Relaxed point defects in Ti4MoC5 (R-3m)

Each is one defect in a periodic cell, named by the atoms that it adds and removes. Nearby atoms may have rearranged, and its site needn't be the most stable one. Unless it was free, the lattice is the bulk crystal's, which may come from another functional.

Au in place of one Ti atom (AuC45Mo9Ti35), relaxed in r2SCAN:
90
Lattice="4.5838 7.9393 0 -9.1676 0 0 -13.7513 -9.7036 12.5527" pbc="T T T"
Mo -6.108 0.002 0
Mo -3.054 0.002 0
Mo -4.58 2.629 0.012
Mo -1.52 2.65 0.002
Mo 1.525 2.649 0.003
Mo -3.045 5.307 0.005
Mo 0.004 5.289 0.004
Mo 3.05 5.308 0.005
Mo -4.58 7.937 0.001
C -7.638 0.883 1.264
C -4.581 0.885 1.271
C -1.525 0.883 1.264
C -6.107 3.531 1.265
C -3.055 3.53 1.265
C 0.003 3.53 1.269
C -4.581 6.176 1.266
C -1.527 6.175 1.269
C 1.532 6.175 1.269
Ti -10.694 -0.882 2.529
Ti -7.636 -0.882 2.529
Ti -4.581 -0.873 2.508
Ti -9.165 1.767 2.526
Ti -6.107 1.765 2.53
Ti -3.056 1.766 2.53
Ti -7.631 4.408 2.517
Ti -4.581 4.41 2.524
Ti -1.532 4.408 2.516
C -10.693 -2.647 3.76
C -7.637 -2.647 3.76
C -4.581 -2.646 3.779
C -9.165 0 3.771
C -6.108 0.003 3.759
C -3.054 0.003 3.759
C -7.634 2.65 3.759
C -4.581 2.647 3.765
C -1.528 2.649 3.759
Ti -12.227 -1.766 5.023
Ti -9.165 -1.769 5.02
Ti -6.103 -1.766 5.022
Ti -10.7 0.888 5.019
Ti -7.63 0.888 5.02
Ti -4.581 0.885 5.029
Ti -9.165 3.536 5.024
Ti -6.108 3.53 5.028
Ti -3.055 3.53 5.028
C -10.729 -0.901 6.244
C -7.601 -0.9 6.244
C -9.165 1.806 6.244
C -15.277 -3.527 6.278
C -12.221 -3.527 6.278
C -9.165 -3.517 6.28
C -13.749 -0.88 6.276
C -12.212 1.761 6.281
C -6.118 1.761 6.281
Ti -15.279 -5.285 7.524
Ti -12.218 -5.285 7.524
Ti -9.165 -5.291 7.524
Ti -10.697 -2.65 7.523
Ti -7.633 -2.65 7.523
Ti -13.749 -2.646 7.523
Ti -12.225 0.001 7.524
Au -9.165 0.001 7.523
Ti -6.104 0.001 7.525
C -16.807 -4.41 8.79
C -13.748 -4.418 8.787
C -10.69 -4.41 8.79
C -15.283 -1.758 8.788
C -12.214 -1.758 8.788
C -9.165 -1.795 8.822
C -13.748 0.886 8.792
C -10.722 0.9 8.823
C -7.608 0.9 8.823
Ti -16.814 -6.167 10.035
Ti -13.748 -6.163 10.045
Ti -10.683 -6.167 10.036
Ti -15.275 -3.526 10.03
Ti -12.222 -3.526 10.029
Ti -9.165 -3.536 10.03
Ti -13.749 -0.882 10.025
Ti -10.702 -0.887 10.049
Ti -7.627 -0.887 10.049
C -19.855 -7.936 11.294
C -16.809 -7.936 11.294
C -13.748 -7.937 11.284
C -18.332 -5.29 11.273
C -15.28 -5.288 11.292
C -12.217 -5.288 11.292
C -16.803 -2.65 11.291
C -13.748 -2.644 11.289
C -10.694 -2.65 11.291

Au in place of one Mo atom (AuC45Mo8Ti36), relaxed in r2SCAN:
90
Lattice="4.5838 7.9393 0 -9.1676 0 0 -13.7513 -9.7036 12.5527" pbc="T T T"
Mo -6.007 0 0
Mo -3.161 0 0
Au 0 0 0
Mo -4.584 2.647 0.015
Mo -7.588 2.735 0.001
Mo -1.58 2.735 0.001
Mo -3.004 5.204 -0.001
Mo 3.004 5.204 -0.001
C -7.606 0.902 1.236
C -1.561 0.902 1.236
C -4.584 6.138 1.236
C -4.584 0.893 1.32
C -6.102 3.524 1.319
C -3.066 3.524 1.319
C 0 3.531 1.26
C -1.526 6.174 1.26
C 1.526 6.174 1.26
Ti -10.698 -0.884 2.507
Ti -7.637 -0.884 2.507
Ti -4.584 -0.877 2.543
Ti -9.168 1.768 2.507
Ti -6.095 1.774 2.543
Ti -3.073 1.774 2.543
Ti -7.635 4.408 2.542
Ti -4.584 4.393 2.543
Ti -1.533 4.408 2.542
C -9.168 0 3.733
C -10.696 -2.641 3.767
C -7.64 -2.641 3.767
C -4.584 -2.646 3.763
C -6.116 -0.003 3.767
C -3.052 -0.003 3.767
C -7.644 2.644 3.766
C -4.584 2.647 3.78
C -1.524 2.644 3.766
Ti -12.219 -1.762 5.03
Ti -9.168 -1.765 5.028
Ti -6.116 -1.762 5.03
Ti -10.695 0.881 5.019
Ti -7.64 0.881 5.019
Ti -4.584 0.878 5.046
Ti -9.168 3.527 5.028
Ti -6.114 3.533 5.047
Ti -3.054 3.533 5.047
C -12.222 -3.528 6.275
C -9.168 -3.525 6.28
C -6.113 -3.528 6.275
C -10.692 -0.882 6.276
C -7.643 -0.882 6.276
C -4.584 -0.882 6.276
C -12.222 1.764 6.278
C -9.168 1.761 6.273
C -6.113 1.764 6.278
Ti -15.281 -5.297 7.506
Ti -12.221 -5.297 7.506
Ti -9.168 -5.291 7.525
Ti -13.751 -2.643 7.507
Ti -10.695 -2.645 7.534
Ti -7.64 -2.645 7.534
Ti -12.219 -0.002 7.522
Ti -9.168 0.001 7.525
Ti -6.116 -0.002 7.522
C -16.811 -4.409 8.787
C -13.751 -4.411 8.773
C -10.692 -4.409 8.787
C -15.283 -1.762 8.786
C -12.219 -1.762 8.786
C -9.168 -1.765 8.82
C -13.751 0.881 8.789
C -10.696 0.877 8.785
C -7.64 0.877 8.785
Ti -16.802 -6.173 10.011
Ti -13.751 -6.157 10.01
Ti -10.701 -6.173 10.011
Ti -15.262 -3.539 10.009
Ti -12.24 -3.539 10.009
Ti -9.168 -3.533 10.046
Ti -13.751 -0.887 10.01
Ti -10.698 -0.88 10.046
Ti -7.637 -0.88 10.046
C -15.269 -5.288 11.233
C -12.233 -5.288 11.233
C -13.751 -2.658 11.233
C -19.861 -7.938 11.293
C -16.809 -7.938 11.293
C -13.751 -7.902 11.316
C -18.335 -5.295 11.293
C -16.774 -2.666 11.317
C -10.729 -2.666 11.317
Mo -13.751 -4.411 12.538

Au in place of one C atom (AuC44Mo9Ti36), relaxed in r2SCAN:
90
Lattice="4.5838 7.9393 0 -9.1676 0 0 -13.7513 -9.7036 12.5527" pbc="T T T"
Mo -7.432 2.766 0.165
Mo -1.735 2.766 0.165
Mo -4.584 7.701 0.165
C -7.635 0.879 1.301
C -4.584 0.877 1.258
C -1.533 0.879 1.301
C 0 3.534 1.302
C -6.072 3.551 1.328
C -3.096 3.551 1.328
C -4.584 6.129 1.33
C -1.524 6.178 1.259
C 1.524 6.178 1.259
Ti -4.584 -0.882 2.474
Ti -9.168 1.765 2.501
Ti -4.584 4.411 2.538
Ti -10.711 -0.879 2.589
Ti -7.624 -0.879 2.589
Ti -6.109 1.749 2.593
Ti -3.059 1.749 2.593
Ti -7.651 4.42 2.591
Ti -1.517 4.42 2.591
C -10.707 -2.64 3.78
C -7.628 -2.64 3.78
C -4.584 -2.65 3.763
C -9.168 -0.008 3.788
C -6.114 0.002 3.765
C -3.053 0.002 3.765
C -7.632 2.649 3.782
C -4.584 2.633 3.783
C -1.536 2.649 3.782
Ti -12.223 -1.76 5.031
Ti -9.168 -1.759 5.041
Ti -6.112 -1.76 5.031
Ti -10.686 0.883 5.04
Ti -7.649 0.883 5.04
Ti -4.584 0.882 5.032
Ti -9.168 3.518 5.036
Ti -6.107 3.526 5.037
Ti -3.06 3.526 5.037
C -12.22 -3.53 6.266
C -9.168 -3.53 6.268
C -6.115 -3.53 6.266
C -10.698 -0.883 6.266
C -7.637 -0.883 6.266
C -4.584 -0.876 6.257
C -9.168 1.766 6.257
C -6.11 1.765 6.274
C -3.057 1.765 6.274
Ti -15.306 -5.288 7.485
Ti -12.197 -5.288 7.485
Ti -9.168 -5.296 7.539
Ti -10.689 -2.668 7.484
Ti -7.646 -2.668 7.484
Ti -13.751 -2.648 7.467
Ti -12.238 0.019 7.482
Ti -9.168 -0.002 7.533
Ti -6.097 0.019 7.482
C -13.751 -4.359 8.744
C -15.234 -1.79 8.745
C -12.268 -1.79 8.745
C -16.814 -4.414 8.778
C -10.689 -4.414 8.778
C -9.168 -1.778 8.758
C -13.751 0.889 8.779
C -10.707 0.89 8.758
C -7.628 0.89 8.758
Ti -13.751 -5.962 9.846
Ti -10.88 -0.989 9.846
Ti -7.455 -0.989 9.846
Ti -16.803 -6.178 10.029
Ti -10.7 -6.178 10.029
Ti -15.285 -3.532 10.025
Ti -12.217 -3.532 10.025
Ti -9.168 -3.523 10.025
Ti -13.751 -0.874 10.022
Au -13.751 -7.939 11.224
C -19.861 -7.932 11.275
C -16.809 -7.932 11.275
C -18.335 -5.293 11.309
C -15.286 -5.295 11.276
C -12.217 -5.295 11.276
C -16.812 -2.65 11.274
C -13.751 -2.647 11.342
C -10.69 -2.65 11.274
Mo -19.967 -9.642 12.544
Mo -16.703 -9.642 12.544
Mo -18.335 -7.154 12.546
Mo -13.751 -4.533 12.545
Mo -16.726 -4.362 12.545
Mo -10.777 -4.362 12.545
